Relaxed structures: amorphous SiO2/HfO2 with an oxide layer of 50% Gd and 50% Mg

Each slab has the added oxide between SiO2 below and HfO2 above. Learned potentials melted, quenched and relaxed it. DFT then relaxed only its middle, for up to 12 steps.

A slab (Gd4Hf24Mg4O106Si24), relaxed in r2SCAN:
162
Lattice="10.5 0 0 0 10.5 0 0 0 29" pbc="T T F"
O 7.549 8.555 5.469
O 10.416 8.448 5.606
O 9.002 6.321 5.65
O 5.518 10.246 5.813
O 6.22 2.295 6.001
Si 8.935 7.883 6.01
O 3.552 1.296 6.11
O 8.865 1.651 6.194
O 2.268 9.375 6.222
O 0.997 1.225 6.339
O 2.024 6.709 6.263
O 0.493 4.634 6.409
Si 5.123 1.172 6.491
O 8.237 4.099 6.46
Si 1.264 8.144 6.509
Si 6.49 9.203 6.548
Si 2.34 0.419 6.745
Si 7.66 2.62 6.713
Si 9.44 5.14 6.679
Si 1.809 5.321 7.129
Si 10.136 1.412 7.164
O 3.163 4.462 7.431
O 5.609 8.139 7.403
O 8.773 8.165 7.619
O 7.305 10.165 7.596
O 9.89 0.076 8.042
O 5.156 1.197 8.129
O 0.75 8.021 8.059
O 10.246 2.674 8.192
O 9.471 5.821 8.156
O 7.465 2.416 8.317
Si 8.641 9.618 8.321
O 2.434 0.303 8.354
O 1.423 5.681 8.682
O 5.323 3.706 8.829
Si 4.047 4.688 8.823
O 4.529 6.225 8.835
Si 0.167 6.698 8.855
Si 5.025 7.752 8.879
Si 6.013 2.256 9.026
O 3.753 8.69 9.296
Si 2.93 10.013 9.691
Si 10.256 2.917 9.823
O 8.536 9.347 9.913
O 1.364 2.646 10.083
O 6.083 7.946 10.073
O 3.362 4.365 10.249
O 10.008 7.111 10.241
O 9.733 4.318 10.311
O 6.348 2.05 10.568
O 1.669 9.617 10.629
O 3.79 0.418 10.76
O 9.581 1.822 10.875
Si 2.322 3.457 11.041
Si 9.088 8.246 10.957
O 1.875 7.119 11.298
O 7.957 7.391 11.732
Si 6.308 7.723 11.693
Si 1.266 8.587 11.803
O 1.495 4.456 12.024
Mg 9.517 5.121 12.007
O 10.156 8.883 11.977
Si 6.514 2.212 12.145
O 3.046 2.489 12.105
Si 3.773 1.059 12.249
O 5.511 6.475 12.265
Si 9.401 1.97 12.487
Si 1.651 6.024 12.459
O 6.1 9.06 12.558
O 5.306 1.312 12.698
O 7.827 1.466 12.784
O 6.413 3.627 12.906
O 9.309 3.491 13.14
O 0.192 6.248 13.149
O 1.782 8.667 13.315
O 10.394 1.118 13.394
O 3.355 0.31 13.628
O 2.71 5.978 13.685
Gd 4.941 5.123 13.835
Gd 5.61 10.124 14.32
Gd 1.299 10.474 14.518
Mg 1.948 4.268 14.571
O 3.659 3.537 14.741
Mg 1.137 7.128 14.716
Gd 7.691 3.217 14.845
O 6.432 1.519 15.512
O 6.455 4.923 15.475
O 5.628 8.609 15.79
O 0.811 8.701 15.795
O 1.13 5.423 15.861
Mg 3.723 2.125 15.989
O 1.781 1.553 16.118
O 4.442 0.6 17.209
O 7.65 3.275 17.212
O 7.345 6.81 17.431
O 4.941 3.302 17.459
Hf 6.317 5.04 17.463
O 4.824 6.543 17.5
Hf 6.315 1.595 17.555
O 9.948 6.861 17.581
Hf 6.089 8.344 17.61
O 9.901 10.436 17.561
O 10.466 3.347 17.658
Hf 0.568 8.626 17.72
O 7.032 10.207 17.664
Hf 0.8 5.324 17.763
Hf 0.842 1.429 17.87
O 1.914 7.192 18.25
O 1.893 10.046 18.308
O 2.56 4.817 18.648
O 2.487 1.894 18.948
Hf 3.666 0.081 18.96
Hf 8.878 3.318 19.012
Hf 3.63 6.639 19.034
O 7.683 1.644 19.142
Hf 3.838 3.358 19.143
O 7.633 4.971 19.103
Hf 8.628 6.802 19.097
Hf 8.557 10.268 19.107
O 4.549 8.641 19.186
O 7.5 8.484 19.344
O 10.037 8.628 19.547
O 5.004 1.601 19.554
O 10.157 1.606 19.59
O 4.945 5.069 19.592
O 10.133 5.128 19.552
O 3.718 3.357 21.191
O 8.97 3.361 21.181
O 3.719 6.854 21.19
O 8.97 6.853 21.181
O 3.723 10.354 21.189
O 8.974 10.353 21.181
O 0.998 3.349 21.383
O 6.245 3.353 21.386
O 0.998 6.849 21.385
O 6.247 6.852 21.386
O 1 10.35 21.38
O 6.248 10.352 21.382
Hf 5.135 1.601 21.674
Hf 10.388 1.598 21.665
Hf 5.133 5.103 21.676
Hf 10.384 5.099 21.668
Hf 5.136 8.603 21.674
Hf 10.387 8.598 21.666
Hf 2.468 3.348 22.775
Hf 7.723 3.352 22.768
Hf 2.47 6.848 22.775
Hf 7.724 6.85 22.77
Hf 2.47 10.348 22.772
Hf 7.724 10.351 22.766
O 3.766 1.602 23.146
O 9.018 1.604 23.135
O 3.763 5.103 23.149
O 9.016 5.104 23.142
O 3.765 8.601 23.146
O 9.018 8.601 23.137
O 1.323 1.597 23.196
O 6.578 1.601 23.196
O 1.322 5.097 23.198
O 6.576 5.102 23.199
O 1.323 8.6 23.196
O 6.577 8.603 23.197

A slab (Gd4Hf24Mg4O106Si24), relaxed in r2SCAN:
162
Lattice="10.5 0 0 0 10.5 0 0 0 28" pbc="T T F"
O 5.884 4.93 5.078
O 6.747 2.186 5.165
O 7.482 9.965 5.231
O 4.007 6.961 5.363
O 6.456 7.503 5.376
O 4.28 2.982 5.527
O 2.395 1.121 5.646
O 2.08 8.963 5.571
Si 5.82 3.424 5.734
O 1.711 3.65 5.731
O 1.597 6.34 5.7
Si 5.43 6.338 5.806
Si 7.099 0.85 6.031
Si 7.484 8.54 6.042
O 9.919 5.189 6.15
Si 2.645 7.499 6.052
O 8.898 7.745 6.089
Si 2.865 2.581 6.167
Si 1.023 4.974 6.342
Si 1.762 10.338 6.401
O 0.201 0.15 6.731
O 5.765 0.5 6.931
Si 9.241 6.435 6.979
O 8.332 1.097 7.051
O 6.34 3.605 7.275
O 5.428 6.012 7.421
O 7.07 8.876 7.59
O 7.943 5.783 7.671
O 2.886 7.628 7.657
O 3.097 2.569 7.767
O 2.472 10.2 7.845
Si 9.657 0.679 7.861
O 1.308 4.886 7.944
Si 6.574 5.019 8.058
O 10.321 6.966 8.101
Si 6.027 9.979 8.181
Si 3.154 8.936 8.579
O 10.076 2.051 8.655
Si 2.421 3.751 8.729
O 4.735 9.194 8.709
O 9.608 10.052 9.02
O 6.702 0.184 9.483
O 3.543 4.573 9.519
Si 0.16 6.09 9.521
O 6.366 5.149 9.621
O 9.942 4.597 9.687
O 1.535 3.041 9.871
Si 10.415 3.047 9.861
O 2.458 8.936 10.032
Mg 8.229 9.001 10.11
O 1.651 6.159 10.161
Mg 0.758 10.047 10.396
O 9.772 6.985 10.592
Si 3.054 5.546 10.779
Si 5.972 6.275 10.772
O 4.318 6.654 10.825
O 6.859 7.601 10.758
O 5.909 2.501 10.892
Si 6.199 0.876 10.95
O 9.904 2.279 11.167
O 9.703 9.335 11.52
O 5.06 10.456 11.534
O 7.666 0.779 11.695
Si 10.158 7.818 11.926
O 1.768 0.136 11.956
O 6.12 5.189 12.007
Si 6.333 3.569 12.089
Si 8.723 1.943 12.23
O 2.829 4.846 12.192
Gd 3.552 9.03 12.171
O 7.924 3.342 12.359
O 1.133 7.706 12.53
O 9.262 7.643 13.284
O 5.552 3.117 13.423
Si 1.727 0.439 13.531
O 9.35 1.285 13.51
Mg 9.247 9.882 13.486
O 5.134 7.924 13.872
O 1.49 1.98 14.035
O 3.147 10.331 14.072
Gd 2.302 4.09 14.21
O 0.607 9.952 14.357
O 0.484 5.417 14.49
Gd 7.288 7.515 14.5
O 2.631 7.619 14.546
Hf 0.553 7.446 14.622
O 7.356 5.281 14.775
O 4.315 5.651 14.943
Si 4.143 7.271 14.987
O 8.061 9.508 14.987
Hf 5.597 4.149 15.068
Mg 10.358 1.472 15.209
O 9.099 3.005 15.512
Hf 9.218 5.021 15.519
O 3.896 3.136 15.635
O 9.391 7.013 15.776
Gd 2.678 9.579 16.135
O 1.108 8.048 16.541
O 4.338 7.978 16.473
O 1.371 0.914 16.727
O 1.456 3.79 16.696
O 6.958 7.81 16.741
O 9.306 0.726 16.817
O 6.528 3.72 16.769
O 6.819 0.894 16.93
Hf 7.896 9.646 16.94
Hf 2.85 2.329 17.161
Hf 8.208 2.484 17.237
O 3.916 0.476 17.35
O 9.214 4.651 17.484
O 4.477 5.824 18.012
Hf 5.655 7.456 18.189
O 9.435 9.218 18.274
Hf 0.191 0.638 18.355
Hf 5.498 0.917 18.425
Hf 0.411 4.102 18.377
Hf 0.403 7.846 18.351
O 4.34 2.716 18.462
Hf 5.598 4.323 18.479
O 9.652 2.392 18.628
O 6.416 9.485 18.713
O 1.121 5.971 18.825
O 1.511 9.443 18.844
O 1.627 2.375 18.9
O 6.868 2.482 18.949
O 6.833 5.964 18.916
O 0.333 0.71 20.517
O 5.584 0.707 20.519
O 0.329 4.197 20.527
O 5.58 4.197 20.521
O 0.331 7.696 20.516
O 5.582 7.697 20.514
O 2.857 0.7 20.707
O 8.107 0.703 20.715
O 2.854 4.196 20.721
O 8.105 4.2 20.724
O 2.853 7.694 20.705
O 8.104 7.702 20.712
Hf 1.737 2.447 21.006
Hf 6.989 2.451 21.008
Hf 1.737 5.944 21.006
Hf 6.989 5.949 21.003
Hf 1.741 9.448 20.994
Hf 6.992 9.452 21.002
Hf 4.323 0.697 22.098
Hf 9.577 0.701 22.101
Hf 4.325 4.195 22.103
Hf 9.573 4.199 22.11
Hf 4.322 7.694 22.093
Hf 9.573 7.7 22.099
O 0.365 2.447 22.48
O 3.174 2.443 22.532
O 5.613 2.449 22.478
O 8.425 2.45 22.537
O 3.175 5.95 22.529
O 5.613 5.949 22.47
O 0.364 5.952 22.477
O 8.424 5.955 22.531
O 3.174 9.445 22.519
O 5.613 9.448 22.465
O 0.365 9.452 22.461
O 8.426 9.45 22.53

A slab (Gd4Hf24Mg4O106Si24), relaxed in r2SCAN:
162
Lattice="10.5 0 0 0 10.5 0 0 0 29" pbc="T T F"
O 0.84 8.941 5.483
O 9.098 7.178 5.726
O 3.725 9.862 5.747
O 5.346 7.885 5.802
O 6.382 10.398 5.937
O 8.989 4.465 5.988
O 1.665 0.791 6.05
O 8.192 1.866 6.143
O 2.261 3.598 6.215
O 4.191 5.452 6.179
O 6.791 5.821 6.203
Si 2.143 9.735 6.188
Si 9.937 8.491 6.262
Si 5.168 9.394 6.37
O 8.937 9.77 6.352
Si 8.383 5.905 6.472
Si 5.375 6.476 6.601
Si 7.77 0.373 6.651
Si 1.586 2.216 6.812
Si 9.028 3.075 6.84
O 0.037 2.566 7.018
Si 2.922 4.879 7.006
O 1.899 6.135 7.245
O 2.336 8.826 7.549
O 10.449 7.977 7.717
Si 1.474 7.513 8.025
O 5.347 9.317 7.999
O 8.534 5.994 8.098
O 7.542 0.557 8.246
O 2.355 1.893 8.199
O 5.153 6.781 8.198
O 8.458 3.424 8.338
O 3.437 4.273 8.437
Si 5.214 8.133 9.113
Si 8.52 4.809 9.208
Si 2.932 2.97 9.252
O 1.727 7.249 9.578
Si 7.85 0.459 9.849
O 3.907 8.566 9.938
O 9.894 5.016 10.073
O 4.135 2.527 10.237
O 7.27 4.902 10.152
O 9.03 9.802 10.189
O 1.718 3.391 10.299
O 6.227 7.686 10.336
O 6.556 10.184 10.56
O 8.077 1.77 10.671
Si 2.864 7.567 10.72
O 3.664 6.218 11.048
O 10.128 7.538 11.088
Gd 5.581 5.328 11.271
Si 10.146 5.94 11.348
Si 6.429 8.871 11.457
Si 9.379 8.9 11.461
Si 1.6 3.867 11.846
Si 4.237 2.542 11.876
O 1.094 5.464 11.992
O 2.24 8.275 12.004
O 7.88 8.29 12.121
O 5.631 3.266 12.263
O 3.951 1.052 12.4
Mg 7.372 2.215 12.363
O 3.097 3.602 12.469
O 9.004 5.754 12.48
O 5.316 9.066 12.584
O 0.511 3.12 12.742
O 10.046 9.633 12.701
O 6.503 6.136 13.131
Si 4.872 0.019 13.296
Si 7.979 6.746 13.261
O 6.279 0.821 13.404
O 8.74 2.341 13.838
Gd 1.813 7.38 13.823
Si 10.328 2.527 14.116
O 0.565 1.02 14.236
Si 10.278 10.055 14.267
O 8.629 7.386 14.515
O 3.894 10.032 14.494
O 3.612 6.831 14.61
O 1.002 9.188 14.901
Gd 5.127 5.164 15.041
O 8.95 10.116 15.138
Mg 2.283 0.259 15.311
Gd 7.256 1.285 15.351
Mg 4.767 8.366 15.414
O 0.235 3.267 15.476
O 5.935 3.132 15.685
O 6.07 6.873 15.839
O 6.239 9.829 15.841
Mg 7.854 8.503 15.901
O 1.955 0.797 17.159
O 4.432 4.925 17.24
O 9.659 8.345 17.415
O 4.447 8.42 17.41
O 4.568 1.329 17.482
O 9.887 1.365 17.505
O 1.642 5.005 17.461
O 9.649 5.024 17.453
O 7.083 1.381 17.555
Hf 0.278 3.319 17.567
O 6.893 4.904 17.637
O 1.66 8.298 17.571
Hf 5.678 3.136 17.732
O 7.012 8.336 17.714
Hf 0.367 6.648 17.946
Hf 5.729 6.636 17.857
Hf 0.394 10.051 17.852
Hf 5.69 10.122 17.854
Hf 3.05 1.33 18.887
Hf 3.037 4.862 18.909
Hf 8.286 4.895 19.044
Hf 3.072 8.359 19.009
Hf 8.415 1.415 19.059
O 4.134 3.16 19.113
O 9.433 3.195 19.138
Hf 8.371 8.38 19.127
O 1.628 3.007 19.185
O 4.154 6.594 19.183
O 4.148 10.098 19.263
O 9.463 10.119 19.292
O 9.467 6.644 19.372
O 6.923 3.093 19.463
O 1.655 6.596 19.512
O 6.939 6.624 19.532
O 1.622 10.141 19.465
O 6.936 10.153 19.497
O 2.794 1.364 21.135
O 8.043 1.375 21.127
O 2.796 4.87 21.134
O 8.046 4.861 21.127
O 2.793 8.366 21.135
O 8.041 8.363 21.126
O 0.269 1.369 21.321
O 5.517 1.369 21.322
O 0.272 4.869 21.326
O 5.52 4.867 21.32
O 0.267 8.368 21.321
O 5.515 8.369 21.322
Hf 1.389 3.118 21.617
Hf 6.64 3.118 21.612
Hf 1.388 6.619 21.619
Hf 6.635 6.618 21.609
Hf 1.386 10.118 21.617
Hf 6.632 10.118 21.61
Hf 4.054 1.366 22.717
Hf 9.301 1.367 22.711
Hf 4.056 4.866 22.715
Hf 9.301 4.865 22.713
Hf 4.051 8.366 22.718
Hf 9.299 8.366 22.71
O 2.765 3.119 23.087
O 5.207 3.117 23.14
O 8.012 3.12 23.088
O 10.454 3.116 23.141
O 2.763 6.619 23.091
O 5.205 6.616 23.139
O 8.011 6.615 23.079
O 10.451 6.619 23.142
O 2.76 10.117 23.089
O 5.202 10.118 23.142
O 8.009 10.119 23.075
O 10.45 10.117 23.139

A slab (Gd4Hf24Mg4O106Si24), relaxed in r2SCAN:
162
Lattice="10.5 0 0 0 10.5 0 0 0 29" pbc="T T F"
O 9.739 0.756 5.337
O 1.187 9.284 5.467
O 8.251 6.157 5.748
O 9.006 8.667 5.665
O 8.738 3.546 5.764
Si 10.173 9.781 5.923
O 2.245 6.961 6.124
O 3.973 8.956 6.066
O 6.047 0.08 6.182
Si 9.345 2.083 6.248
O 5.645 2.652 6.274
O 3.972 4.904 6.273
O 6.487 8.022 6.335
Si 2.411 8.58 6.338
Si 8.047 7.609 6.462
Si 8.325 4.835 6.686
Si 5.438 9.182 6.741
O 3.032 2.526 6.791
O 0.265 2.458 6.914
Si 4.377 3.445 6.905
Si 6.451 1.424 6.986
O 8.058 1.578 7.108
Si 2.793 5.747 7.052
Si 1.647 2.975 7.546
O 1.712 4.614 7.524
O 6.914 4.845 7.532
O 10.213 9.863 7.544
O 9.506 5.06 7.798
O 2.159 9.079 7.874
O 8.411 7.379 8.071
O 3.34 6.514 8.365
O 5.422 9.258 8.384
O 5.941 1.275 8.518
O 4.755 3.789 8.465
O 0.404 7.352 8.468
Si 0.667 8.96 8.488
Si 9.608 6.411 8.696
Si 6.05 4.673 8.913
O 1.731 2.239 8.975
Si 5.722 10.442 9.446
O 5.321 5.823 9.789
Si 3.681 5.971 9.826
O 6.957 3.824 9.936
O 0.96 9.493 10.011
O 9.516 5.931 10.233
O 7.15 10.213 10.243
O 2.917 4.564 10.253
Si 1.978 3.203 10.363
O 4.455 10.476 10.432
Mg 2.898 9.096 10.55
O 0.516 3.8 10.89
O 3.3 7.133 10.863
O 2.501 2.076 11.361
Si 9.855 4.853 11.409
Si 7.109 3.431 11.498
Si 7.459 0.257 11.745
O 7.109 1.829 11.726
O 8.59 3.952 11.865
Gd 0.786 0.737 12.114
Mg 4.037 0.941 12.113
O 6.134 7.311 12.088
O 5.85 3.97 12.372
O 8.934 10.448 12.396
O 2.86 9.859 12.507
O 10.18 5.729 12.726
O 6.334 10.051 12.693
Gd 4.207 6.407 12.793
Si 6.257 8.474 13.146
O 4.207 2.04 13.648
O 2.392 7.38 13.671
O 0.766 9.515 13.651
O 0.975 1.963 13.758
Si 5.086 3.396 13.792
Si 2.325 8.981 13.819
O 3.861 4.525 13.895
O 4.883 8.32 13.999
O 7.604 8.277 14.089
Hf 9.388 9.318 14.165
Si 10.006 5.779 14.349
Gd 2.207 3.226 14.839
O 10.002 7.4 14.889
O 6.098 3.353 14.986
O 0.808 5.066 14.978
O 8.555 5.404 14.983
O 2.769 9.163 15.395
O 5.953 6.414 15.675
O 9.145 10.158 15.787
Mg 1.325 7.103 15.936
Hf 7.723 7.197 15.916
Hf 4.446 7.732 15.916
Mg 7.155 4.342 16.112
O 3.116 6.223 16.449
O 6.028 9.021 16.574
O 3.464 3.226 17.185
O 8.209 3.249 17.409
O 7.896 5.824 17.438
O 0.621 0.763 17.494
O 8.283 8.273 17.503
O 0.671 8.629 17.468
O 0.715 3.536 17.596
O 0.615 6.045 17.551
O 3.945 8.385 17.69
Gd 2.489 10.057 17.7
Hf 2.332 4.825 17.803
Hf 9.509 10.027 17.823
Hf 9.547 4.743 18.016
Si 6.011 9.942 17.955
O 7.382 0.365 18.088
O 4.766 0.523 18.055
Hf 4.087 2.331 18.939
Hf 7.801 2.198 19.035
Hf 0.718 2.074 19.054
Hf 7.736 7.228 19.139
Hf 0.708 7.476 19.131
O 2.552 6.237 19.235
O 5.916 6.347 19.151
O 9.472 1.02 19.289
O 2.485 1.138 19.266
Hf 4.226 7.313 19.268
O 6.037 8.957 19.347
O 5.958 3.023 19.406
O 9.466 6.204 19.454
O 9.452 3.53 19.607
O 2.537 3.66 19.557
O 2.36 8.78 19.622
O 9.548 8.805 19.577
O 0.702 2.424 21.21
O 4.227 2.425 21.212
O 7.715 2.422 21.215
O 0.717 7.675 21.208
O 4.237 7.677 21.205
O 7.727 7.674 21.21
O 0.72 4.95 21.408
O 4.225 4.952 21.409
O 7.721 4.953 21.414
O 0.718 10.203 21.401
O 4.223 10.204 21.399
O 7.721 10.204 21.408
Hf 2.47 3.844 21.692
Hf 5.973 3.839 21.701
Hf 9.467 3.838 21.699
Hf 2.471 9.093 21.685
Hf 5.973 9.089 21.689
Hf 9.469 9.089 21.691
Hf 0.714 1.176 22.793
Hf 4.219 1.175 22.794
Hf 7.717 1.176 22.801
Hf 0.723 6.427 22.794
Hf 4.228 6.43 22.793
Hf 7.725 6.429 22.8
O 2.468 0.035 23.211
O 5.965 0.029 23.216
O 9.47 0.029 23.218
O 2.462 2.474 23.16
O 5.967 2.472 23.178
O 9.461 2.473 23.176
O 2.474 5.288 23.217
O 5.972 5.284 23.225
O 9.476 5.282 23.223
O 2.478 7.727 23.157
O 5.978 7.726 23.169
O 9.474 7.725 23.171

A slab (Gd4Hf24Mg4O106Si24), relaxed in r2SCAN:
162
Lattice="10.5 0 0 0 10.5 0 0 0 29" pbc="T T F"
O 8.508 2.124 5.493
O 2.84 7.321 5.543
O 8 7.351 5.504
O 0.157 7.94 5.46
O 0.565 1.267 5.647
O 5.884 2.443 5.732
O 5.411 6.386 5.708
O 2.162 9.77 5.657
O 3.276 1.653 5.864
O 7.429 4.682 5.861
O 9.048 9.944 5.859
Si 1.643 8.293 6.04
Si 9.534 1 6.126
Si 9.2 8.319 6.11
Si 7.337 3.072 6.167
Si 6.974 6.236 6.179
Si 1.981 0.748 6.273
Si 3.934 6.487 6.402
O 3.195 5.057 6.627
Si 4.66 1.943 6.682
O 4.979 0.571 7.498
O 1.437 8.235 7.637
O 9.583 1.3 7.729
O 9.196 7.953 7.713
O 7.467 2.858 7.774
O 4.41 3.12 7.771
O 7.012 6.582 7.781
O 4.149 7.168 7.844
O 1.915 0.639 7.918
Si 3.121 4.091 7.915
O 1.792 3.168 8.047
O 7.395 0.229 8.345
Si 8.22 1.629 8.533
Si 8.152 7.243 8.741
Si 5.835 0.018 8.751
Si 1.436 9.236 8.887
Si 1.863 1.843 9.01
O 5.471 8.991 8.984
Si 4.186 8.077 9.175
O 3.318 4.894 9.31
O 2.886 9.058 9.482
O 7.943 8.525 9.735
O 0.109 9.328 9.736
O 8.785 6.122 9.759
O 3.193 1.679 9.873
O 5.591 0.977 10.011
O 0.667 1.474 10.002
O 8.468 1.961 10.037
O 4.307 7.082 10.398
Si 9.194 9.067 10.637
Si 3.579 5.661 10.719
Si 4.324 1.255 11.019
O 1.289 3.591 11.168
O 2.114 6.049 11.392
Si 8.94 6.259 11.425
Si 0.741 2.09 11.55
O 8.749 10.338 11.507
Si 8.42 1.504 11.636
O 9.481 7.822 11.623
O 4.1 10.305 11.709
O 4.44 5.093 11.925
O 7.042 2.049 12.135
O 9.761 2.259 12.133
O 4.384 2.422 12.111
Si 1.179 4.885 12.121
O 10.14 5.405 12.12
O 7.568 5.864 12.156
O 1.667 1.317 12.558
Gd 6.123 3.818 12.921
O 6.207 9.153 12.97
Si 4.667 9.685 13.139
Mg 6.572 7.239 13.259
O 3.813 8.342 13.469
O 1.842 4.584 13.555
Mg 8.004 9.527 13.68
Gd 3.464 6.289 13.77
O 8.479 0.818 13.963
Gd 3.027 2.235 13.97
O 4.514 0.396 14.217
O 5.641 5.816 14.262
O 8.172 7.683 14.273
O 7.972 3.525 14.52
O 4.939 3.353 14.854
Si 8.385 2.01 15.024
Gd 8.616 5.77 15.089
Mg 5.172 1.391 15.774
O 9.83 2.045 15.844
O 3.642 6.2 15.991
O 7.171 1.517 16.102
Hf 5.312 4.944 16.122
O 3.188 1.727 16.178
O 10.352 6.196 16.306
O 7.017 5.771 16.625
O 5.553 3.338 17.626
Hf 10.283 1.997 17.718
Hf 3.446 7.215 17.711
O 1.706 8.415 17.655
O 5.119 0.808 17.822
O 1.514 3.193 17.796
O 5.115 8.382 17.75
O 8.56 3.172 17.87
Hf 0.078 7.091 17.935
O 8.69 7.937 17.982
Hf 3.104 1.749 18.081
Hf 7.016 1.701 18.119
O 4.722 5.748 18.222
Mg 6.781 7.05 18.157
O 8.97 0.563 18.284
O 1.302 0.674 18.268
O 1.99 6.046 18.558
O 10.156 5.547 19.219
Hf 8.503 9.383 19.344
Hf 5.142 9.683 19.273
Hf 5.339 4.303 19.366
Hf 1.455 4.355 19.368
Hf 8.583 4.356 19.435
O 6.997 5.494 19.444
Hf 1.788 9.535 19.357
O 6.879 0.195 19.485
O 3.405 0.277 19.544
O 3.389 3.288 19.674
O 10.352 3.009 19.829
O 3.387 8.233 19.77
O 6.817 8.262 19.848
O 10.455 8.584 19.791
O 6.89 2.932 19.862
O 1.635 4.192 21.471
O 5.133 4.199 21.468
O 8.634 4.193 21.466
O 1.636 9.44 21.47
O 5.134 9.448 21.466
O 8.631 9.444 21.467
O 1.633 1.663 21.662
O 5.133 1.671 21.66
O 8.634 1.666 21.662
O 1.633 6.913 21.664
O 5.133 6.921 21.667
O 8.634 6.916 21.657
Hf 6.884 2.784 21.949
Hf 6.884 8.034 21.95
Hf 10.384 8.029 21.949
Hf 3.383 2.784 21.951
Hf 10.385 2.78 21.952
Hf 3.382 8.032 21.954
Hf 8.633 5.446 23.049
Hf 1.633 0.194 23.054
Hf 5.133 0.198 23.05
Hf 8.632 0.195 23.052
Hf 1.633 5.444 23.055
Hf 5.133 5.447 23.055
O 3.384 4.151 23.426
O 6.884 4.152 23.423
O 10.383 4.15 23.423
O 3.384 9.401 23.427
O 6.883 9.402 23.425
O 10.382 9.4 23.42
O 3.382 1.343 23.478
O 6.882 1.345 23.475
O 10.383 1.341 23.481
O 3.381 6.593 23.482
O 6.886 6.594 23.477
O 10.38 6.592 23.478

A slab (Gd4Hf24Mg4O106Si24), relaxed in r2SCAN:
162
Lattice="10.5 0 0 0 10.5 0 0 0 29" pbc="T T F"
O 2.934 7.616 5.213
O 2.021 5.082 5.366
O 2.283 10.496 5.581
O 10.009 3.853 5.731
O 4.697 5.555 5.771
Si 3.159 6.142 5.896
O 1.854 2.555 5.986
O 7.084 4.106 5.987
Si 2.674 8.983 6.094
Si 1.091 3.98 6.164
O 6.705 0.15 6.345
O 9.384 10.019 6.541
Si 2.622 1.268 6.564
O 4.266 1.364 6.552
Si 8.585 3.684 6.578
Si 6.032 5.204 6.661
O 4.204 9.258 6.672
O 8.49 2.088 6.921
O 6.965 6.523 6.914
O 1.292 8.655 6.926
Si 5.177 0.056 6.951
Si 8.154 0.487 7.072
O 9.471 7.399 7.144
Si 10.236 8.835 7.337
O 2.877 6.383 7.484
O 1.141 4.42 7.731
O 8.774 4.814 7.758
Si 8.352 6.4 7.777
O 2.164 1.002 8.124
O 5.543 4.683 8.134
Si 2.068 5.465 8.547
O 5.476 10.496 8.514
O 8.065 0.122 8.65
O 10.206 9.215 8.918
O 7.992 6.578 9.341
O 10.391 1.257 9.419
O 1.104 6.411 9.431
Si 4.852 4.787 9.546
O 3.234 4.902 9.544
Si 1.525 1.182 9.628
Si 9.407 10.474 9.577
O 6.435 8.49 9.908
Si 5.409 9.738 9.952
O 5.239 3.46 10.359
O 5.402 6.121 10.373
Si 6.865 7.036 10.407
O 3.979 9.165 10.389
O 2.008 2.462 10.456
O 1.842 10.341 10.482
Si 1.094 6.793 11.011
O 9.076 10.198 11.121
O 5.903 0.174 11.216
O 2.486 7.585 11.393
O 10.28 7.642 11.452
Si 2.679 9.356 11.508
O 0.964 5.404 11.846
O 7.417 6.804 11.869
Si 5.174 3.344 11.963
Mg 4.056 6.399 12.02
O 4.503 1.953 12.449
Gd 1.829 3.333 12.387
O 6.724 3.521 12.45
Si 5.063 0.413 12.578
O 4.126 4.427 12.595
Hf 10.037 9.39 12.606
Gd 9.238 5.962 12.714
O 1.41 9.414 12.682
O 3.74 9.959 12.729
O 0.249 1.842 13.053
O 4.098 6.974 13.78
O 9.574 7.755 13.925
O 5.741 0.203 14.024
Si 7.176 3.627 14.021
O 10.373 4.273 13.986
O 8.413 2.531 14.242
Si 10.071 2.666 14.232
O 7.592 5.167 14.277
O 8.783 10.098 14.356
O 2.544 2.898 14.635
O 6.036 3 14.927
Mg 4.266 3.81 14.922
Mg 7.277 0.966 14.991
Mg 4.094 9.876 14.996
Si 8.88 8.656 15.115
Si 4.007 6.7 15.323
O 7.455 7.997 15.499
O 2.132 10.445 15.733
O 0.153 2.411 15.751
O 5.237 5.612 15.836
O 2.807 5.674 15.832
O 4.195 8.178 16.002
Gd 0.657 4.822 16.138
Hf 7.182 6.189 16.106
Hf 2.161 1.911 16.258
O 9.892 8.648 16.348
O 8.884 5.262 16.495
O 4.06 2.738 16.772
O 4.761 0.092 16.884
O 7.385 1.515 16.982
Hf 1.073 9.332 17.116
O 1.803 3.514 17.648
O 2.264 7.819 17.64
O 0.075 0.54 17.821
Hf 5.479 1.727 17.783
Gd 3.941 4.828 17.909
O 0.411 6.127 17.943
Hf 4.06 8.938 17.985
O 7.464 6.613 18.134
Hf 8.985 1.625 18.23
O 9.734 3.514 18.249
O 4.79 6.907 18.236
O 2.493 10.322 18.347
Hf 9.097 5.399 18.537
O 5.693 3.673 18.751
O 5.885 9.244 19.04
O 0.485 8.8 19.252
Hf 1.512 7.079 19.437
O 7.947 0.669 19.59
Hf 1.058 3.58 19.572
Hf 6.158 7.32 19.571
O 5.02 1.311 19.706
O 2.656 5.199 19.686
Hf 1.03 0.237 19.769
O 2.296 1.922 19.927
O 3.339 8.294 19.934
O 10.242 1.885 20.064
O 7.966 4.654 20.08
O 10.462 5.299 20.177
Hf 6.253 0.082 20.713
Hf 6.237 3.842 20.759
O 5.309 5.827 20.803
O 7.751 7.145 21.054
O 7.083 2.22 21.448
O 5.709 8.515 21.395
O 2.182 10.324 21.394
O 1.817 3.679 21.519
O 2.036 6.939 21.534
O 10.193 10.299 21.517
Hf 3.393 1.687 21.656
Hf 8.999 1.545 21.808
O 4.442 3.506 21.808
Hf 3.336 5.3 21.833
Hf 9.032 5.367 21.773
O 10.079 7.157 21.771
Hf 3.624 8.724 21.842
O 9.688 3.463 22.012
O 4.62 0.148 22.08
Hf 8.695 8.667 22.179
O 7.692 10.46 22.176
O 7.123 4.88 22.553
Hf 6.25 6.744 22.632
O 4.254 6.891 22.894
Hf 1 10.397 23.106
Hf 0.824 3.512 23.213
Hf 0.939 7.05 23.232
O 2.212 1.729 23.319
O 10.208 1.547 23.5
O 2.205 5.155 23.542
O 2.293 8.775 23.472
O 10.229 5.338 23.553
O 7.525 7.87 23.584
O 10.266 8.807 23.657
